Relaxed structures from a DFT study of these cases:
- Mo(CO)6 adsorbed on a full inhibitor layer of butyl(dimethylamino)dimethylsilane (bound by SiMe2(nBu)(NMe2) + H* → SiC6H15* + C2H7N; 2.7 per nm²) on amorphous Al2O3 with 7.2 OH per nm²
- the reaction Mo(CO)6 → Mo(CO)5* + CO at a full inhibitor layer of butyl(dimethylamino)dimethylsilane (bound by SiMe2(nBu)(NMe2) + H* → SiC6H15* + C2H7N; 2.7 per nm²) on amorphous Al2O3 with 7.2 OH per nm²
- Mo(CO)6 adsorbed on a full inhibitor layer of butyl(dimethylamino)dimethylsilane (bound by SiMe2(nBu)(NMe2) + H* → SiC6H15* + C2H7N; 2.7 per nm²), less one molecule per cell, on amorphous Al2O3 with 7.2 OH per nm²
- the reaction Mo(CO)6 → Mo(CO)5* + CO at a full inhibitor layer of butyl(dimethylamino)dimethylsilane (bound by SiMe2(nBu)(NMe2) + H* → SiC6H15* + C2H7N; 2.7 per nm²), less one molecule per cell, on amorphous Al2O3 with 7.2 OH per nm²

They can include metastable forms and reference structures, such as a clean host or a free molecule. Learned potentials proposed many of the starting structures, and made any amorphous part.

A slab (Al36C18H42MoO67Si2), relaxed in r2SCAN+rVV10 with the first 52 atoms held:
166
Lattice="10.3634 0 0 -0.0736 10.699 0 0 0 32.5" pbc="T T F"
H 0.559 4.656 6
H 9.607 0.713 6.199
H 5.632 10.403 6.731
O 0.467 5.129 6.829
O 9.748 10.666 6.761
H 9.216 6.821 7.071
O 5.081 10.394 7.52
H 5.85 3.325 7.611
H 1.074 0.032 7.696
O 8.667 6.339 7.703
O 9.895 2.857 7.856
O 7.309 9.059 7.923
O 7.394 1.112 8.008
O 5.21 2.731 8.013
O 2.407 3.369 8.13
Al 9.449 4.684 8.081
Al 1.776 5.05 8.104
O 2.843 6.349 8.106
Al 8.641 10.293 8.097
O 1.708 0.529 8.281
Al 1.059 2.227 8.485
Al 5.694 1.061 8.626
O 7.882 4.029 8.639
O 9.609 8.793 8.656
Al 8.473 2.212 8.85
Al 5.698 9.097 8.78
Al 8.071 7.672 8.858
O 3.776 9.044 9.201
Al 3.864 3.176 9.336
O 0.419 4.942 9.326
O 9.387 0.712 9.424
Al 3.141 7.388 9.432
O 4.031 1.361 9.509
O 6.329 7.542 9.528
Al 2.936 10.63 9.5
O 5.972 10.427 9.972
Al 6.879 4.149 10.114
O 0.801 2.328 10.245
O 5.134 4.168 10.174
Al 10.305 8.272 10.16
O 1.593 7.613 10.329
O 9.011 7.104 10.36
O 7.605 2.534 10.503
O 2.728 4.054 10.619
Al 0.226 0.58 10.739
O 4.096 6.629 10.674
Al 0.954 4.024 10.781
O 1.936 10.629 10.955
O 7.274 5.504 11.122
Al 5.875 6.843 11.183
O 9.971 9.604 11.252
Al 4.009 4.947 11.604
Al 5.891 10.117 11.638
Al 8.891 5.934 11.703
O 10.053 4.544 11.955
Al 8.013 1.819 12.088
Al 1.985 7.265 12.084
O 9.741 1.33 12.209
O 6.374 8.447 12.189
O 4.388 10.529 12.483
O 6.88 0.558 12.578
O 2.471 5.645 12.569
O 5.235 5.971 12.62
O 0.262 7.422 12.666
Al 2.555 10.392 12.697
O 4.513 3.569 12.766
Al 10.089 9.125 12.899
O 2.732 8.527 13.066
O 7.632 3.122 13.184
O 2.297 1.433 13.313
O 8.607 5.928 13.514
O 0.877 10.223 13.532
Al 0.395 1.202 13.707
Al 3.482 2.594 13.82
Al 6.009 3.335 13.783
Al 9.667 4.361 13.813
Al 7.056 8.501 13.872
Al 5.343 0.246 14.021
O 8.806 8.623 13.963
Al 2.261 5.358 14.317
Al 5.124 6.142 14.324
O 0.288 2.907 14.362
O 5.056 1.915 14.495
O 0.541 5.509 14.535
Al 9.953 7.038 14.462
H 1.233 3.248 14.679
O 2.614 3.737 14.794
O 6.484 7.145 14.81
O 6.591 9.984 14.777
O 9.393 0.904 14.911
O 6.041 4.717 14.913
O 3.49 6.571 14.867
Al 2.83 8.329 14.94
O 3.818 10.035 14.864
Al 7.635 5.628 15.102
O 0.975 8.04 15.18
O 8.648 4.137 15.347
Al 8.026 10.648 15.643
Al 9.157 2.498 15.834
H 3.709 10.281 15.794
O 8.85 6.742 15.947
H 0.852 8.265 16.112
O 7.575 1.569 16.3
H 8.564 7.596 16.34
O 2.953 8.52 16.688
O 8.465 9.39 16.755
H 6.969 1.782 17.013
H 5.172 2.987 17.006
O 10.118 2.477 17.251
H 2.656 2.993 17.318
H 3.903 5.135 17.299
H 5.979 8.549 17.609
H 8.752 9.591 17.647
H 4.457 0.459 17.702
H 1.347 5.111 17.7
H 6.169 4.206 17.814
C 5.274 3.587 17.916
C 4.024 4.427 18.129
H 8.743 5.13 18.116
H 2.753 0.451 18.165
C 2.772 3.57 18.242
H 5.277 7.024 18.164
H 0.651 7.836 18.233
Si 3.566 8.818 18.152
C 5.287 8.105 18.332
C 3.65 10.686 18.368
C 1.5 4.376 18.504
Si 10.329 3.313 18.627
H 5.426 2.91 18.764
C 8.852 4.419 18.941
O 7.03 0.532 18.983
H 2.919 2.841 19.047
H 7.928 3.835 19.012
H 4.134 5.032 19.037
H 0.745 9.429 18.973
H 8.574 7.66 19.058
C 0.927 8.36 19.159
H 5.697 8.276 19.332
H 4.01 0.268 19.386
H 1.61 4.956 19.429
H 2.589 7.041 19.544
C 2.41 8.119 19.453
H 1.012 1.432 19.881
H 8.947 4.991 19.867
H 8.72 9.235 19.853
C 0.153 2.091 20.038
C 8.894 8.16 19.975
C 6.842 0.685 20.102
H 9.629 1.456 20.116
C -0.001 7.888 20.274
H 0.153 6.815 20.432
H 2.667 8.548 20.43
H 8.241 7.814 20.781
H 0.293 2.593 20.999
H 0.284 8.382 21.209
O 3.725 2.385 21.561
C 4.715 1.847 21.743
Mo 6.508 0.905 22.103
C 7.452 2.734 22.119
O 5.002 8.747 22.114
C 5.507 9.771 22.11
O 7.976 3.746 22.156
C 8.316 0.009 22.504
O 9.249 10.226 22.74
C 6.161 1.072 24.126
O 5.964 1.154 25.246

A slab (Al36C12H42O61Si2), relaxed in r2SCAN+rVV10 with the first 52 atoms held:
153
Lattice="10.3634 0 0 -0.0736 10.699 0 0 0 30" pbc="T T F"
H 0.559 4.656 6
H 9.607 0.713 6.199
H 5.632 10.403 6.731
O 0.467 5.129 6.829
O 9.748 10.666 6.761
H 9.216 6.821 7.071
O 5.081 10.394 7.52
H 5.85 3.325 7.611
H 1.074 0.032 7.696
O 8.667 6.339 7.703
O 9.895 2.857 7.856
O 7.309 9.059 7.923
O 7.394 1.112 8.008
O 5.21 2.731 8.013
O 2.407 3.369 8.13
Al 9.449 4.684 8.081
Al 1.776 5.05 8.104
O 2.843 6.349 8.106
Al 8.641 10.293 8.097
O 1.708 0.529 8.281
Al 1.059 2.227 8.485
Al 5.694 1.061 8.626
O 7.882 4.029 8.639
O 9.609 8.793 8.656
Al 8.473 2.212 8.85
Al 5.698 9.097 8.78
Al 8.071 7.672 8.858
O 3.776 9.044 9.201
Al 3.864 3.176 9.336
O 0.419 4.942 9.326
O 9.387 0.712 9.424
Al 3.141 7.388 9.432
O 4.031 1.361 9.509
O 6.329 7.542 9.528
Al 2.936 10.63 9.5
O 5.972 10.427 9.972
Al 6.879 4.149 10.114
O 0.801 2.328 10.245
O 5.134 4.168 10.174
Al 10.305 8.272 10.16
O 1.593 7.613 10.329
O 9.011 7.104 10.36
O 7.605 2.534 10.503
O 2.728 4.054 10.619
Al 0.226 0.58 10.739
O 4.096 6.629 10.674
Al 0.954 4.024 10.781
O 1.936 10.629 10.955
O 7.274 5.504 11.122
Al 5.875 6.843 11.183
O 9.971 9.604 11.252
Al 4.009 4.947 11.604
Al 5.889 10.117 11.637
Al 8.891 5.933 11.701
O 10.052 4.544 11.954
Al 8.014 1.818 12.088
Al 1.988 7.265 12.084
O 9.74 1.325 12.214
O 6.373 8.449 12.192
O 4.388 10.534 12.481
O 6.879 0.558 12.579
O 2.472 5.645 12.568
O 5.237 5.969 12.618
O 0.267 7.424 12.668
Al 2.556 10.394 12.7
O 4.512 3.566 12.763
Al 10.091 9.125 12.897
O 2.735 8.529 13.064
O 7.633 3.122 13.18
O 2.299 1.432 13.321
O 8.609 5.928 13.512
O 0.878 10.221 13.537
Al 0.394 1.199 13.715
Al 3.484 2.594 13.824
Al 6.01 3.341 13.774
Al 9.666 4.361 13.811
Al 7.06 8.508 13.875
Al 5.348 0.249 14.016
O 8.809 8.619 13.959
Al 2.263 5.358 14.317
Al 5.127 6.145 14.321
O 0.289 2.908 14.355
O 5.065 1.918 14.496
O 0.541 5.507 14.534
Al 9.957 7.038 14.46
H 1.229 3.248 14.677
O 2.619 3.739 14.797
O 6.486 7.149 14.808
O 6.597 9.994 14.785
O 9.397 0.91 14.932
O 6.044 4.719 14.907
O 3.494 6.571 14.862
Al 2.838 8.329 14.937
O 3.824 10.037 14.861
Al 7.637 5.631 15.097
O 0.985 8.032 15.184
O 8.646 4.137 15.346
Al 8.022 10.661 15.661
Al 9.171 2.509 15.85
H 3.719 10.284 15.791
O 8.851 6.744 15.945
H 0.89 8.204 16.131
H 8.557 7.597 16.335
O 7.602 1.572 16.358
O 2.968 8.512 16.684
O 8.427 9.398 16.776
H 6.894 1.862 16.937
H 5.235 2.961 16.953
O 10.172 2.512 17.235
H 2.744 2.941 17.348
H 3.987 5.092 17.265
H 4.611 0.396 17.593
H 6.024 8.475 17.569
H 8.916 9.573 17.581
H 1.457 5.086 17.668
H 6.262 4.163 17.756
C 5.366 3.547 17.869
H 2.93 0.497 18.121
C 4.123 4.395 18.102
H 5.288 6.97 18.135
Si 3.629 8.816 18.128
H 8.847 5.175 18.205
H 0.72 7.864 18.242
C 2.867 3.549 18.252
C 5.326 8.051 18.297
C 3.806 10.682 18.3
C 1.598 4.367 18.489
Si 0.054 3.316 18.625
H 5.527 2.862 18.708
H 8.03 3.846 19.047
C 8.957 4.426 18.995
H 4.255 5.01 19
H 8.657 7.666 19.035
H 0.802 9.473 18.954
H 3.014 2.846 19.081
C 0.987 8.408 19.159
H 4.223 0.272 19.297
H 5.746 8.222 19.292
H 1.707 4.967 19.402
C 2.471 8.18 19.46
H 2.647 7.105 19.593
H 1.08 1.372 19.785
H 8.738 9.244 19.834
H 9.067 4.955 19.945
C 0.262 2.063 20.002
C 8.949 8.176 19.956
H 9.715 1.468 20.122
C 0.057 7.946 20.274
H 2.73 8.647 20.419
H 0.234 6.88 20.458
H 8.298 7.81 20.753
H 0.474 2.54 20.962
H 0.323 8.466 21.201

A slab (Al36C12H42O61Si2), relaxed in r2SCAN+rVV10 with the first 52 atoms held:
153
Lattice="10.3634 0 0 -0.0736 10.699 0 0 0 30" pbc="T T F"
H 0.559 4.656 6
H 9.607 0.713 6.199
H 5.632 10.403 6.731
O 0.467 5.129 6.829
O 9.748 10.666 6.761
H 9.216 6.821 7.071
O 5.081 10.394 7.52
H 5.85 3.325 7.611
H 1.074 0.032 7.696
O 8.667 6.339 7.703
O 9.895 2.857 7.856
O 7.309 9.059 7.923
O 7.394 1.112 8.008
O 5.21 2.731 8.013
O 2.407 3.369 8.13
Al 9.449 4.684 8.081
Al 1.776 5.05 8.104
O 2.843 6.349 8.106
Al 8.641 10.293 8.097
O 1.708 0.529 8.281
Al 1.059 2.227 8.485
Al 5.694 1.061 8.626
O 7.882 4.029 8.639
O 9.609 8.793 8.656
Al 8.473 2.212 8.85
Al 5.698 9.097 8.78
Al 8.071 7.672 8.858
O 3.776 9.044 9.201
Al 3.864 3.176 9.336
O 0.419 4.942 9.326
O 9.387 0.712 9.424
Al 3.141 7.388 9.432
O 4.031 1.361 9.509
O 6.329 7.542 9.528
Al 2.936 10.63 9.5
O 5.972 10.427 9.972
Al 6.879 4.149 10.114
O 0.801 2.328 10.245
O 5.134 4.168 10.174
Al 10.305 8.272 10.16
O 1.593 7.613 10.329
O 9.011 7.104 10.36
O 7.605 2.534 10.503
O 2.728 4.054 10.619
Al 0.226 0.58 10.739
O 4.096 6.629 10.674
Al 0.954 4.024 10.781
O 1.936 10.629 10.955
O 7.274 5.504 11.122
Al 5.875 6.843 11.183
O 9.971 9.604 11.252
Al 4.009 4.947 11.604
Al 5.888 10.118 11.638
Al 8.892 5.932 11.701
O 10.053 4.542 11.953
Al 8.016 1.817 12.087
Al 1.988 7.266 12.085
O 9.744 1.324 12.219
O 6.374 8.45 12.195
O 4.388 10.533 12.49
O 6.882 0.558 12.573
O 2.473 5.647 12.568
O 5.236 5.97 12.619
O 0.266 7.422 12.665
Al 2.554 10.39 12.692
O 4.514 3.564 12.761
Al 10.091 9.123 12.898
O 2.731 8.53 13.068
O 7.637 3.123 13.178
O 2.308 1.423 13.329
O 8.609 5.925 13.51
O 0.88 10.218 13.535
Al 0.402 1.198 13.72
Al 3.492 2.589 13.825
Al 6.014 3.341 13.771
Al 9.666 4.355 13.81
Al 7.063 8.51 13.879
Al 5.355 0.242 14.024
O 8.815 8.621 13.967
Al 2.265 5.356 14.316
Al 5.127 6.147 14.323
O 0.297 2.908 14.354
O 5.074 1.915 14.494
O 0.542 5.503 14.531
Al 9.958 7.033 14.455
H 1.239 3.249 14.672
O 2.624 3.737 14.793
O 6.488 7.148 14.809
O 6.621 10.003 14.781
O 6.044 4.718 14.907
O 3.492 6.571 14.865
Al 2.84 8.327 14.944
O 3.886 9.991 14.885
O 9.425 0.907 14.955
Al 7.639 5.628 15.095
O 0.982 8.027 15.185
O 8.647 4.133 15.345
Al 8.044 10.653 15.668
H 3.856 10.126 15.845
Al 9.186 2.512 15.865
O 8.855 6.741 15.939
H 0.844 8.218 16.122
H 8.568 7.592 16.336
O 7.632 1.559 16.381
O 3.003 8.527 16.687
O 8.455 9.386 16.78
H 6.9 1.859 16.925
H 5.159 2.771 16.917
H 4.106 5.018 17.249
O 10.178 2.568 17.256
H 2.721 2.936 17.318
H 1.546 5.133 17.582
H 6.291 3.907 17.676
H 8.678 9.576 17.693
C 5.357 3.357 17.821
H 2.33 0.585 17.932
H 8.901 5.326 18.026
H 4.082 0.4 18.075
C 4.188 4.299 18.072
C 2.874 3.544 18.216
H 0.407 8.811 18.182
Si 2.861 8.89 18.254
C 1.653 4.437 18.427
C 3.12 0.043 18.461
Si 0.059 3.46 18.595
H 5.488 2.672 18.666
H 1.071 7.287 18.742
H 5.163 8.173 18.78
C 8.998 4.64 18.872
C 1.157 8.376 18.858
H 8.057 4.094 18.987
H 4.378 4.882 18.979
H 2.967 2.841 19.051
H 8.731 7.934 19.105
C 4.185 8.03 19.249
H 1.793 5.061 19.321
H 3.998 6.955 19.299
H 3.076 0.343 19.511
H 9.138 5.239 19.776
H 1.005 1.594 19.936
H 8.524 9.46 19.995
C 0.186 2.306 20.063
C 8.686 8.381 20.101
H 9.627 1.73 20.179
H 4.246 8.41 20.272
C 0.841 8.774 20.304
H 0.721 9.862 20.362
H 7.808 7.966 20.599
H 10.129 7.022 20.932
C 9.96 8.104 20.888
H 1.694 8.529 20.948
H 0.357 2.851 20.995
H 9.829 8.438 21.923

A slab (Al36C18H42MoO67Si2), relaxed in r2SCAN+rVV10 with the first 52 atoms held:
166
Lattice="10.3634 0 0 -0.0736 10.699 0 0 0 32.5" pbc="T T F"
H 0.559 4.656 6
H 9.607 0.713 6.199
H 5.632 10.403 6.731
O 0.467 5.129 6.829
O 9.748 10.666 6.761
H 9.216 6.821 7.071
O 5.081 10.394 7.52
H 5.85 3.325 7.611
H 1.074 0.032 7.696
O 8.667 6.339 7.703
O 9.895 2.857 7.856
O 7.309 9.059 7.923
O 7.394 1.112 8.008
O 5.21 2.731 8.013
O 2.407 3.369 8.13
Al 9.449 4.684 8.081
Al 1.776 5.05 8.104
O 2.843 6.349 8.106
Al 8.641 10.293 8.097
O 1.708 0.529 8.281
Al 1.059 2.227 8.485
Al 5.694 1.061 8.626
O 7.882 4.029 8.639
O 9.609 8.793 8.656
Al 8.473 2.212 8.85
Al 5.698 9.097 8.78
Al 8.071 7.672 8.858
O 3.776 9.044 9.201
Al 3.864 3.176 9.336
O 0.419 4.942 9.326
O 9.387 0.712 9.424
Al 3.141 7.388 9.432
O 4.031 1.361 9.509
O 6.329 7.542 9.528
Al 2.936 10.63 9.5
O 5.972 10.427 9.972
Al 6.879 4.149 10.114
O 0.801 2.328 10.245
O 5.134 4.168 10.174
Al 10.305 8.272 10.16
O 1.593 7.613 10.329
O 9.011 7.104 10.36
O 7.605 2.534 10.503
O 2.728 4.054 10.619
Al 0.226 0.58 10.739
O 4.096 6.629 10.674
Al 0.954 4.024 10.781
O 1.936 10.629 10.955
O 7.274 5.504 11.122
Al 5.875 6.843 11.183
O 9.971 9.604 11.252
Al 4.009 4.947 11.604
Al 5.885 10.127 11.638
Al 8.892 5.914 11.698
O 10.071 4.546 11.965
Al 8.011 1.82 12.092
Al 2.008 7.288 12.084
O 9.731 1.313 12.215
O 6.374 8.453 12.174
O 4.382 10.545 12.485
O 6.883 0.554 12.578
O 2.47 5.653 12.563
O 5.238 5.968 12.609
O 0.301 7.46 12.69
Al 2.546 10.399 12.709
O 4.487 3.598 12.797
Al 10.093 9.157 12.903
O 2.764 8.533 13.08
O 7.603 3.122 13.175
O 2.279 1.455 13.286
O 8.642 5.939 13.504
O 0.886 10.238 13.546
Al 0.366 1.224 13.742
Al 3.489 2.556 13.783
Al 6.005 3.334 13.799
Al 9.71 4.341 13.847
Al 7.076 8.516 13.842
Al 5.317 0.238 14.032
O 8.826 8.617 13.975
Al 2.265 5.407 14.301
Al 5.15 6.151 14.31
O 0.206 2.879 14.417
Al 9.984 7.062 14.433
O 5.04 1.916 14.487
O 0.562 5.522 14.562
O 2.578 3.721 14.791
O 6.532 7.137 14.752
O 6.565 9.971 14.761
H 1.623 3.346 14.861
O 6.034 4.721 14.91
O 3.517 6.551 14.852
O 3.765 10.095 14.869
O 9.402 0.83 14.966
Al 2.875 8.343 14.964
Al 7.638 5.622 15.063
O 1.036 8.024 15.225
O 8.637 4.166 15.357
Al 7.961 10.685 15.658
Al 9.2 2.51 15.809
H 3.647 10.334 15.803
O 8.862 6.76 15.933
O 7.547 1.611 16.249
H 0.98 8.056 16.191
H 9.36 6.315 16.634
H 8.322 8.556 16.603
O 3.146 8.464 16.694
H 6.924 1.903 16.921
O 8.282 9.484 16.878
H 4.08 4.719 16.988
H 5.217 2.511 17.1
H 1.569 4.906 17.227
H 5.322 6.443 17.24
O 1.578 0.311 17.256
O 9.969 2.547 17.342
H 2.707 2.666 17.34
H 6.39 7.861 17.261
H 5.43 10.512 17.485
H 6.276 3.796 17.749
C 5.593 7.343 17.795
C 0.577 10.618 17.805
C 5.346 3.24 17.908
C 4.141 4.159 17.928
O 0.413 6.969 18.044
Si 4.105 8.47 18.013
C 2.836 3.41 18.135
H 8.604 5.248 18.122
C 1.641 4.358 18.175
C 4.763 10.205 18.3
H 4.039 0.248 18.389
C -0.044 7.973 18.397
Si 0.028 3.506 18.587
H 4.259 4.902 18.723
H 5.436 2.693 18.849
H 5.986 7.017 18.761
Mo 9.422 9.686 18.839
H 1.821 5.118 18.943
C 8.971 4.672 18.974
H 2.9 2.842 19.071
C 8.344 0.654 19.242
H 2.753 6.879 19.159
H 5.353 10.248 19.22
H 8.13 4.062 19.317
O 7.627 1.504 19.515
C 3.112 7.868 19.471
H 2.211 8.481 19.57
H 9.214 5.376 19.775
C 8.111 8.618 19.976
H 1.054 1.749 20.055
C 0.386 2.601 20.185
C 0.097 9.913 20.495
H 9.863 2.254 20.716
H 4.889 7.542 20.688
O 7.482 8.002 20.712
H 0.898 3.307 20.849
C 3.821 7.743 20.825
C 6.141 5.018 21.062
H 1.15 6.827 21.096
H 3.379 5.674 21.179
H 3.762 8.698 21.359
O 0.709 10.051 21.462
C 3.231 6.632 21.696
C 1.751 6.81 22.009
O 6.674 5.071 22.052
H 1.572 7.75 22.535
H 1.379 5.997 22.635
H 3.797 6.565 22.631

A slab (Al36C17H42MoO66Si2), relaxed in r2SCAN+rVV10 with the first 52 atoms held:
164
Lattice="10.3634 0 0 -0.0736 10.699 0 0 0 32.5" pbc="T T F"
H 0.559 4.656 6
H 9.607 0.713 6.199
H 5.632 10.403 6.731
O 0.467 5.129 6.829
O 9.748 10.666 6.761
H 9.216 6.821 7.071
O 5.081 10.394 7.52
H 5.85 3.325 7.611
H 1.074 0.032 7.696
O 8.667 6.339 7.703
O 9.895 2.857 7.856
O 7.309 9.059 7.923
O 7.394 1.112 8.008
O 5.21 2.731 8.013
O 2.407 3.369 8.13
Al 9.449 4.684 8.081
Al 1.776 5.05 8.104
O 2.843 6.349 8.106
Al 8.641 10.293 8.097
O 1.708 0.529 8.281
Al 1.059 2.227 8.485
Al 5.694 1.061 8.626
O 7.882 4.029 8.639
O 9.609 8.793 8.656
Al 8.473 2.212 8.85
Al 5.698 9.097 8.78
Al 8.071 7.672 8.858
O 3.776 9.044 9.201
Al 3.864 3.176 9.336
O 0.419 4.942 9.326
O 9.387 0.712 9.424
Al 3.141 7.388 9.432
O 4.031 1.361 9.509
O 6.329 7.542 9.528
Al 2.936 10.63 9.5
O 5.972 10.427 9.972
Al 6.879 4.149 10.114
O 0.801 2.328 10.245
O 5.134 4.168 10.174
Al 10.305 8.272 10.16
O 1.593 7.613 10.329
O 9.011 7.104 10.36
O 7.605 2.534 10.503
O 2.728 4.054 10.619
Al 0.226 0.58 10.739
O 4.096 6.629 10.674
Al 0.954 4.024 10.781
O 1.936 10.629 10.955
O 7.274 5.504 11.122
Al 5.875 6.843 11.183
O 9.971 9.604 11.252
Al 4.009 4.947 11.604
Al 5.884 10.127 11.638
Al 8.892 5.914 11.697
O 10.072 4.546 11.965
Al 8.01 1.82 12.092
Al 2.009 7.288 12.084
O 9.731 1.313 12.215
O 6.373 8.453 12.173
O 4.381 10.545 12.485
O 6.883 0.553 12.579
O 2.47 5.653 12.564
O 5.238 5.967 12.609
O 0.301 7.459 12.689
Al 2.545 10.4 12.71
O 4.486 3.599 12.798
Al 10.094 9.157 12.903
O 2.763 8.534 13.08
O 7.6 3.122 13.174
O 2.278 1.455 13.286
O 8.643 5.939 13.504
O 0.885 10.239 13.546
Al 0.365 1.224 13.743
Al 3.489 2.557 13.784
Al 6.003 3.335 13.8
Al 9.712 4.341 13.848
Al 7.076 8.517 13.84
Al 5.317 0.238 14.032
O 8.826 8.617 13.975
Al 2.266 5.408 14.301
Al 5.149 6.152 14.309
O 0.206 2.879 14.42
Al 9.983 7.062 14.433
O 5.039 1.916 14.488
O 0.562 5.522 14.563
O 6.533 7.137 14.746
O 2.579 3.722 14.793
O 6.564 9.97 14.762
H 1.624 3.347 14.864
O 6.032 4.721 14.912
O 3.517 6.552 14.854
O 3.764 10.096 14.87
O 9.4 0.832 14.966
Al 2.873 8.344 14.965
Al 7.638 5.622 15.061
O 1.035 8.025 15.223
O 8.635 4.165 15.355
Al 7.961 10.684 15.659
Al 9.197 2.51 15.811
H 3.643 10.336 15.802
O 8.86 6.759 15.932
O 7.543 1.61 16.247
H 0.979 8.054 16.189
H 9.357 6.316 16.635
H 8.321 8.556 16.608
O 3.142 8.466 16.695
H 6.928 1.896 16.929
O 8.282 9.485 16.88
H 4.072 4.72 17.006
H 5.196 2.503 17.097
O 1.57 0.32 17.213
H 1.563 4.903 17.235
H 5.335 6.439 17.248
H 6.367 7.881 17.188
O 9.954 2.552 17.35
H 2.699 2.664 17.354
H 5.39 10.536 17.515
H 6.266 3.775 17.747
C 5.605 7.361 17.767
C 0.582 10.623 17.782
C 5.333 3.226 17.91
C 4.134 4.154 17.942
O 0.421 6.971 18.027
Si 4.103 8.461 18.014
C 2.826 3.408 18.149
H 8.584 5.236 18.118
C 1.631 4.357 18.184
C 4.737 10.2 18.33
H 4 0.226 18.442
C -0.031 7.976 18.386
Si 0.013 3.511 18.596
H 4.257 4.893 18.741
H 6.044 7.076 18.726
H 5.425 2.671 18.845
Mo 9.441 9.69 18.831
C 8.966 4.689 18.984
H 1.808 5.118 18.951
H 2.889 2.841 19.085
H 2.753 6.843 19.123
C 8.354 0.652 19.234
H 5.335 10.233 19.245
H 8.129 4.101 19.374
O 7.629 1.496 19.5
C 3.126 7.817 19.463
H 2.232 8.434 19.597
H 9.237 5.419 19.75
C 8.14 8.625 19.987
H 1.052 1.762 20.061
C 0.374 2.606 20.193
C 0.135 9.927 20.473
H 4.901 7.378 20.646
H 9.854 2.247 20.719
O 7.505 8.016 20.722
C 3.85 7.639 20.802
H 0.875 3.316 20.86
H 1.139 6.818 21.088
H 3.323 5.588 21.164
H 3.854 8.59 21.346
O 0.767 10.065 21.428
C 3.217 6.553 21.677
C 1.748 6.795 21.997
H 1.609 7.751 22.505
H 1.349 6.01 22.641
H 3.784 6.467 22.609
